Relaxed surfaces of Ni2MnAl (Fm-3m)

Miller indices refer to the conventional cell with roughly a = 5.8 Å. A slab's termination, or an adsorbate's site, needn't be the most stable one. Unless it was free, the lattice is the bulk crystal's, which may come from another functional.

A (210) slab (6 Al, 6 Mn and 12 Ni atoms, net moment 26.9 μB), relaxed in RPBE with the first 12 atoms held:
24
Lattice="5.8487 0 0 -2.9244 6.5391 0 0 0 21.473" pbc="T T F"
Ni 1.506 1.965 6.048
Ni 4.343 1.965 6.048
Al 0 6.519 6.529
Mn 2.924 6.531 6.482
Ni -1.446 4.581 7.235
Ni 1.446 4.581 7.235
Al 0 2.616 7.852
Mn 2.924 2.616 7.852
Ni 1.462 0.654 8.506
Ni 4.387 0.654 8.506
Mn 0 5.231 9.16
Al 2.924 5.231 9.16
Ni 1.474 3.277 9.864
Ni 4.374 3.277 9.864
Mn 0 1.292 10.429
Al 2.924 1.294 10.438
Ni -1.436 5.836 11.126
Ni 1.436 5.836 11.126
Al 0 3.881 11.828
Mn 2.924 3.929 11.93
Ni 1.459 1.913 12.314
Ni 4.389 1.913 12.314
Al 0 0.081 12.934
Mn 2.924 0.016 13.069

A (210) slab (6 Al, 6 Mn and 12 Ni atoms, net moment 26.9 μB), relaxed in RPBE with the first 12 atoms held:
24
Lattice="5.8487 0 0 -2.9244 6.5391 0 0 0 21.473" pbc="T T F"
Mn 2.924 0.034 5.908
Al 0 0.112 6.018
Ni 1.46 1.951 6.642
Ni 4.388 1.951 6.642
Mn 2.924 3.953 7.079
Al 0 3.917 7.182
Ni -1.462 5.885 7.852
Ni 1.462 5.885 7.852
Mn 0 1.308 8.506
Al 2.924 1.308 8.506
Ni -1.462 3.27 9.16
Ni 1.462 3.27 9.16
Mn 0 5.237 9.847
Al 2.924 5.224 9.847
Ni 1.448 0.668 10.458
Ni 4.401 0.668 10.458
Al 0 2.667 11.105
Mn 2.924 2.665 11.097
Ni -1.448 4.61 11.774
Ni 1.448 4.61 11.774
Al 2.924 0.025 12.44
Mn 0 0.037 12.497
Ni 1.509 2.012 12.906
Ni 4.34 2.012 12.906

A (210) slab with Cl added as an adsorbate (6 Al, 1 Cl, 6 Mn and 12 Ni atoms, net moment 26.9 μB), relaxed in RPBE with the first 12 atoms held:
25
Lattice="5.8487 0 0 -2.9244 6.5391 0 0 0 21.473" pbc="T T F"
Ni 1.506 1.965 6.048
Ni 4.343 1.965 6.048
Al 0 6.519 6.529
Mn 2.924 6.531 6.482
Ni -1.446 4.581 7.235
Ni 1.446 4.581 7.235
Al 0 2.616 7.852
Mn 2.924 2.616 7.852
Ni 1.462 0.654 8.506
Ni 4.387 0.654 8.506
Mn 0 5.231 9.16
Al 2.924 5.231 9.16
Ni 1.473 3.271 9.843
Ni 4.381 3.277 9.836
Mn 0.007 1.279 10.435
Al 2.916 1.28 10.436
Ni 1.446 5.852 11.12
Ni -1.425 5.836 11.204
Al 0.014 3.873 11.818
Mn 2.915 3.902 11.882
Ni 4.394 1.919 12.25
Ni 1.456 1.879 12.317
Al -0.013 0.074 13.009
Mn 2.976 0.003 13.183
Cl 1.787 6.073 14.954

A (210) slab with Cl added as an adsorbate (6 Al, 1 Cl, 6 Mn and 12 Ni atoms, net moment 26.3 μB), relaxed in RPBE with the first 12 atoms held:
25
Lattice="5.8487 0 0 -2.9244 6.5391 0 0 0 21.473" pbc="T T F"
Mn 2.924 0.034 5.908
Al 0 0.112 6.018
Ni 1.46 1.951 6.642
Ni 4.388 1.951 6.642
Mn 2.924 3.953 7.079
Al 0 3.917 7.182
Ni -1.462 5.885 7.852
Ni 1.462 5.885 7.852
Mn 0 1.308 8.506
Al 2.924 1.308 8.506
Ni -1.462 3.27 9.16
Ni 1.462 3.27 9.16
Mn 0 5.242 9.828
Al 2.924 5.221 9.845
Ni 1.431 0.671 10.466
Ni 4.418 0.671 10.466
Mn 2.924 2.647 11.134
Al 0 2.657 11.092
Ni -1.438 4.599 11.735
Ni 1.438 4.599 11.735
Al 2.924 0.023 12.37
Mn 2.924 6.489 12.557
Ni 1.484 1.981 12.931
Ni 4.364 1.981 12.931
Cl 0 1.411 14.636

A (210) slab with OH added as an adsorbate (6 Al, 1 H, 6 Mn, 12 Ni and 1 O atoms, net moment 26.9 μB), relaxed in RPBE with the first 12 atoms held:
26
Lattice="5.8487 0 0 -2.9244 6.5391 0 0 0 21.473" pbc="T T F"
Ni 1.506 1.965 6.048
Ni 4.343 1.965 6.048
Al 0 6.519 6.529
Mn 2.924 6.531 6.482
Ni -1.446 4.581 7.235
Ni 1.446 4.581 7.235
Al 0 2.616 7.852
Mn 2.924 2.616 7.852
Ni 1.462 0.654 8.506
Ni 4.387 0.654 8.506
Mn 0 5.231 9.16
Al 2.924 5.231 9.16
Ni -1.465 3.279 9.835
Ni 1.47 3.269 9.841
Mn 0.009 1.279 10.439
Al 2.911 1.28 10.436
Ni 1.452 5.853 11.111
Ni -1.43 5.838 11.212
Al 0.021 3.878 11.823
Mn 2.908 3.903 11.876
Ni 4.387 1.946 12.234
Ni 1.456 1.872 12.333
Al -0.023 0.07 13.021
Mn 3.008 0.005 13.174
O 1.812 6.211 14.473
H 4.821 0.264 15.239
